Relaxed structures: P-6m2 NbN(10-10) on P63/mmc AgCoO2(10-10)

4 cells of NbN(10-10) on 1 of AgCoO2(10-10), with [0001] along [1-210]; the film is strained by +3.8% and −0.7% in the plane and −0.9% along its normal. The learned potential PET-MAD placed the film on the substrate, for up to three pairs of terminations. DFT then relaxed up to 6 Å on each side of the interface, with the rest of the substrate held and the rest of the film rigid, and the same atoms of each slab alone.

The interface (18 Ag, 18 Co, 20 N, 20 Nb and 36 O atoms), relaxed in r2SCAN+rVV10:
112
Lattice="2.8529 0 0 0 12.2422 0 0 0 48" pbc="T T F"
Ag 1.428 3.066 7.275
O 1.424 0.986 7.36
O 1.43 5.143 7.361
Co 2.851 0.126 8.152
Co 0.004 6.002 8.153
O 1.431 7.076 8.9
Ag 1.428 9.185 8.866
O 1.425 11.293 8.899
Ag 0.001 3.063 9.742
O 2.852 0.925 9.804
O 0.003 5.202 9.801
Co 1.428 6.153 10.591
Co 1.425 12.213 10.592
O 0.003 7.086 11.413
Ag 0.002 9.183 11.375
O 0.001 11.277 11.412
O 1.427 0.945 12.224
Ag 1.427 3.061 12.213
O 1.428 5.177 12.224
Co 0 0 13.05
Co 0 6.121 13.05
O 1.427 7.08 13.874
Ag 1.427 9.182 13.874
O 1.427 11.283 13.874
O 0 0.959 14.697
Ag 0 3.061 14.697
O 0 5.162 14.697
Co 1.427 0 15.521
Co 1.427 6.121 15.521
O 0 7.08 16.344
Ag 0 9.182 16.344
O 0 11.283 16.344
O 1.427 0.959 17.168
Ag 1.427 3.061 17.168
O 1.427 5.162 17.168
Co 0 0 17.991
Co 0 6.121 17.991
O 1.427 7.08 18.815
Ag 1.427 9.182 18.815
O 1.427 11.283 18.815
O 0 0.959 19.639
Ag 0 3.061 19.639
O 0 5.162 19.639
Co 1.427 0 20.462
Co 1.427 6.121 20.462
O 0 7.08 21.286
Ag 0 9.182 21.286
O 0 11.283 21.286
O 1.427 0.959 22.109
Ag 1.427 3.061 22.109
O 1.427 5.162 22.109
Co 0 0 22.933
Co 0 6.121 22.933
Ag 1.427 9.181 23.578
O 1.427 7.057 23.765
O 1.427 11.305 23.765
O 0 0.979 24.579
O 0 5.143 24.579
Ag 0 3.061 24.658
Co 1.426 0.046 25.427
Co 1.426 6.075 25.427
Ag 0.001 9.182 25.807
O 0 7.018 26.201
O 0 11.345 26.201
O 1.427 0.957 27.165
O 1.426 5.166 27.166
Ag 1.427 3.062 27.263
Co 0 6.191 27.936
Co 0 12.175 27.936
Ag 1.428 9.182 27.992
O 1.426 7.237 28.484
O 1.426 11.128 28.484
N 0 0.189 29.967
N 0 3.062 29.979
N 0 5.935 29.967
N 0 9.183 30.129
Nb 1.426 1.593 30.63
Nb 1.426 4.531 30.63
Nb 1.426 7.584 30.572
Nb 1.426 10.782 30.572
N 0 7.612 32.327
N 0 10.754 32.327
N 0 1.545 32.358
N 0 4.579 32.358
Nb 1.426 0.013 33.163
Nb 1.426 3.062 33.182
Nb 1.426 6.11 33.163
Nb 1.426 9.183 33.158
N 0 0.001 34.86
N 0 3.062 34.86
N 0 6.122 34.86
N 0 9.183 34.86
Nb 1.426 1.531 35.694
Nb 1.426 4.592 35.694
Nb 1.426 7.652 35.694
Nb 1.426 10.713 35.694
N 2.85 1.532 37.389
N 2.85 4.592 37.389
N 2.85 7.653 37.389
N 2.85 10.713 37.389
Nb 1.425 0.001 38.236
Nb 1.425 3.061 38.236
Nb 1.425 6.122 38.236
Nb 1.425 9.182 38.236
N 2.851 -0.001 39.935
N 2.851 3.059 39.935
N 2.851 6.12 39.935
N 2.851 9.181 39.935
Nb 1.425 1.53 40.706
Nb 1.425 4.59 40.706
Nb 1.425 7.651 40.706
Nb 1.425 10.711 40.706

The strained slab of P-6m2 NbN(10-10) alone (20 N and 20 Nb atoms), relaxed in r2SCAN+rVV10:
40
Lattice="2.8529 0 0 0 12.2422 0 0 0 24" pbc="T T F"
N 2.852 0.005 6.695
N 2.852 3.065 6.695
N 2.852 6.126 6.695
N 2.852 9.187 6.695
Nb 1.426 1.536 7.26
Nb 1.426 4.596 7.26
Nb 1.426 7.657 7.26
Nb 1.426 10.717 7.26
N 2.852 1.535 9.018
N 2.852 4.596 9.018
N 2.852 7.656 9.018
N 2.852 10.717 9.018
Nb 1.426 0.005 9.83
Nb 1.426 3.066 9.83
Nb 1.426 6.126 9.83
Nb 1.426 9.187 9.83
N 2.853 0.005 11.526
N 2.853 3.066 11.526
N 2.853 6.126 11.526
N 2.853 9.187 11.526
Nb 1.425 1.535 12.36
Nb 1.425 4.596 12.36
Nb 1.425 7.656 12.36
Nb 1.425 10.717 12.36
N 2.85 1.536 14.055
N 2.85 4.596 14.055
N 2.85 7.657 14.055
N 2.85 10.717 14.055
Nb 1.425 0.004 14.902
Nb 1.425 3.065 14.902
Nb 1.425 6.126 14.902
Nb 1.425 9.186 14.902
N 2.85 0.003 16.601
N 2.85 3.063 16.601
N 2.85 6.124 16.601
N 2.85 9.184 16.601
Nb 1.425 1.533 17.373
Nb 1.425 4.594 17.373
Nb 1.425 7.654 17.373
Nb 1.425 10.715 17.373
